Relaxed surfaces of Tl4TiO4 (I-4)

Miller indices refer to the conventional cell with roughly a = 7.7 Å, c = 6.3 Å. A slab's termination, or an adsorbate's site, needn't be the most stable one. Unless it was free, the lattice is the bulk crystal's, which may come from another functional.

A (110) slab (12 O, 3 Ti and 12 Tl atoms), relaxed in r2SCAN:
27
Lattice="6.2837 0 0 -3.1025 5.4644 0 0 0 31.7914" pbc="T T F"
Tl -2.054 5.375 7.685
Tl 3.79 1.588 9.227
O -0.038 1.259 9.311
O 3.921 4 9.685
Ti 3.164 5.423 10.59
O 1.446 5.35 11.192
Tl -0.37 3.737 11.446
O 1.061 0.263 12.021
Tl 2.478 2.138 12.768
Tl 5.328 0.536 13.67
O 1.34 3.888 14.546
Tl -1.167 4.2 14.794
O 2.222 1.176 15.09
Ti 1.555 2.67 15.896
O -0.075 2.513 16.701
Tl 4.229 1.059 16.997
O 2.72 3.085 17.245
Tl -2.165 4.898 18.122
Tl 0.636 3.21 19.023
O -0.295 1.053 19.771
Tl 3.432 1.523 20.345
O 3.938 3.899 20.6
Ti 3.154 5.429 21.202
O 1.542 5.385 22.106
O 1.114 0.588 22.48
Tl -0.49 4.08 22.564
Tl 5.688 0.867 24.107

A (110) slab (12 O, 3 Ti and 12 Tl atoms), relaxed in r2SCAN with the first 11 atoms held:
27
Lattice="6.2837 0 0 -3.1025 5.4644 0 0 0 30.1915" pbc="T T F"
Tl -2.173 4.982 11.981
Tl 0.712 3.303 12.78
O -0.21 1.212 13.744
Tl 3.566 1.523 14.05
O 3.876 3.97 14.304
Ti 0 0 15.096
O 1.539 5.331 15.887
Tl -0.436 3.853 16.142
O 1.158 0.416 16.448
Tl 2.52 2.25 17.411
Tl 5.405 0.57 18.211
Tl 5.341 1.377 7.465
Tl -0.744 5.026 8.359
O 3.105 1.94 8.705
O 1.663 4.777 8.76
O 0.218 2.368 9.514
Ti 1.885 3.095 9.474
Tl 4.531 1.309 10.667
O 2.516 3.284 11.187
O 1.614 3.809 19.004
Tl -1.099 4.587 19.524
O 1.952 1.359 20.678
Ti 1.761 3.167 20.718
O 3.333 3.805 21.432
O 0.154 3.658 21.487
Tl 4.738 1.834 21.832
Tl -1.439 5.324 22.727

A (101) slab (12 O, 3 Ti and 12 Tl atoms), relaxed in r2SCAN with the first 9 atoms held:
27
Lattice="6.2837 0 0 -1.5906 6.0791 0 0 0 28.2035" pbc="T T F"
Tl 4.111 4.68 12.231
O 5.467 1.132 12.372
Tl 1.155 2.826 13.093
Ti 4.772 1.167 14.062
O 3.13 1.934 14.299
O 2.971 5.494 14.537
O -0.354 2.188 15.041
Tl 0.463 5.627 14.953
Tl 3.894 3.694 15.972
Tl 2.546 1.218 7.485
O 2.34 3.584 7.612
Tl 4.242 5.171 8.125
Ti 1.614 3.641 9.258
O -0.073 4.324 9.462
O 1.501 1.851 9.706
Tl 5.223 1.924 10.052
O 2.735 4.746 10.198
Tl 2.291 0.023 11.168
Tl 1 2.173 17.095
O 0.813 4.683 17.213
Tl 4.26 0.439 18.061
Ti 0.08 4.747 18.888
O 4.643 5.405 19.117
O -0.076 3.009 19.452
O 1.136 5.849 19.835
Tl 3.774 3.362 20.034
Tl 0.779 1.09 20.873

A (312) slab (24 O, 6 Ti and 24 Tl atoms), relaxed in r2SCAN with the first 21 atoms held:
54
Lattice="6.2837 0 0 0.0788 15.4078 0 0 0 28.0774" pbc="T T F"
O 5.388 7.928 11.637
O 3.051 10.009 11.801
O 5.851 10.794 11.812
Tl 1.076 9.14 13.024
Tl 3.815 12.146 12.953
Tl 2.442 3.132 13.128
Ti 6.284 15.312 13.072
O 1.302 5.577 13.184
Tl 5.078 6.013 13.182
O 0.695 13.694 13.563
O 4.563 0.367 13.727
O 1.079 1.152 13.738
Tl 5.327 2.505 14.879
Tl 2.667 14.906 14.95
Ti 1.512 5.67 14.998
Tl 4.032 8.898 15.054
O 2.892 11.343 15.11
Tl 0.385 11.779 15.108
O 2.206 4.052 15.489
O 6.153 6.133 15.653
O 2.67 6.918 15.664
Tl 4.289 1.824 7.322
O 3.132 3.902 7.549
Tl 0.748 4.276 7.481
Tl 5.479 7.112 9.235
Ti 3.187 3.865 9.368
O 4.44 9.394 9.372
Tl 2.12 9.893 9.423
O 4.016 2.254 9.687
O 1.417 4.131 9.812
O 4.17 5.153 10.159
Tl 3.616 0.151 11.128
Tl 2.099 6.437 11.054
Tl 5.856 3.19 11.196
Ti 4.705 9.543 11.159
Tl 0.871 12.904 11.156
O 6.08 15.231 11.279
O 4.24 1.529 16.868
Tl 1.698 2.179 16.924
Tl 4.327 5.392 16.899
Ti 2.973 11.327 16.938
Tl 5.666 14.422 17.001
O 3.528 9.641 17.347
Tl 1.569 8.105 17.501
O 1.294 11.601 17.521
O 4.154 12.525 17.75
Ti 4.4 1.568 18.665
Tl 5.695 10.887 18.863
O 4.911 15.287 19.185
O 2.806 2.212 19.328
O 5.628 2.76 19.323
Tl 3.019 13.796 19.437
Tl 3.945 4.205 20.204
Tl 0.858 1.464 20.639

A (211) slab (16 O, 4 Ti and 16 Tl atoms), relaxed in r2SCAN with the first 15 atoms held:
36
Lattice="6.2837 0 0 -1.5118 9.8324 0 0 0 28.3667" pbc="T T F"
Tl 2.224 3.639 11.963
Ti 4.693 6.72 12.699
O 5.388 5.038 12.864
Tl 2.442 0.042 13.386
O 3.051 7.046 13.432
O -0.433 7.813 13.596
O 1.302 2.429 13.92
Tl 5.078 2.857 14.003
Tl 1.076 5.955 14.461
Tl 3.815 8.916 14.981
Ti 1.512 2.165 15.717
O 2.206 0.482 15.882
Tl 4.032 5.319 16.404
O -0.13 2.491 16.45
O 2.67 3.258 16.614
Tl 2.762 9.623 7.388
O 3.142 1.795 8.001
Tl 0.75 2.203 8.068
Ti 3.228 1.429 9.783
O 2.524 9.61 9.795
O 1.471 1.624 10.3
Tl -0.722 4.73 10.378
O 4.252 2.524 10.787
Tl 2.107 7.327 10.826
O 4.491 6.952 10.916
Tl 5.871 0.508 11.486
O 2.64 7.666 16.799
Tl 0.147 8.22 16.931
Tl 4.313 1.509 17.542
Tl 1.396 4.005 18.56
Ti 2.787 7.347 18.58
O 3.292 5.612 18.746
O 1.166 7.793 19.328
O 3.97 8.397 19.497
Tl -0.816 6.762 20.426
Tl 2.237 9.587 20.618
